Relaxed structures: Im-3m Nb(110) on Fm-3m Al(110)

6 cells of Nb(110) on 4 of Al(110), with [1-1-1] along [1-10]; the film is strained by −1.4% and −1.4% in the plane and +2.4% along its normal. The learned potential PET-MAD placed the film on the substrate, for up to three pairs of terminations. DFT then relaxed up to 6 Å on each side of the interface, with the rest of the substrate held and the rest of the film rigid, and the same atoms of each slab alone.

The strained slab of Im-3m Nb(110) alone (Nb30), relaxed in r2SCAN+rVV10:
30
Lattice="5.6254 0 0 0 7.9555 0 0 0 22.4" pbc="T T F"
Nb 1.325 0.226 6.566
Nb 4.137 0.226 6.566
Nb 2.262 2.878 6.566
Nb 5.075 2.878 6.566
Nb 0.387 5.53 6.566
Nb 3.2 5.53 6.566
Nb 0.387 1.551 8.835
Nb 3.2 1.551 8.835
Nb 1.325 4.203 8.835
Nb 4.137 4.203 8.835
Nb 2.262 6.855 8.835
Nb 5.075 6.855 8.835
Nb 1.325 0.226 11.197
Nb 4.138 0.226 11.197
Nb 2.263 2.878 11.197
Nb 5.075 2.878 11.197
Nb 0.387 5.53 11.197
Nb 3.2 5.53 11.197
Nb 0.387 1.554 13.587
Nb 3.2 1.554 13.587
Nb 1.325 4.206 13.587
Nb 4.137 4.206 13.587
Nb 2.262 6.858 13.587
Nb 5.075 6.858 13.587
Nb 1.323 0.228 15.855
Nb 4.136 0.228 15.855
Nb 2.261 2.88 15.855
Nb 5.074 2.88 15.855
Nb 0.386 5.531 15.855
Nb 3.198 5.531 15.855
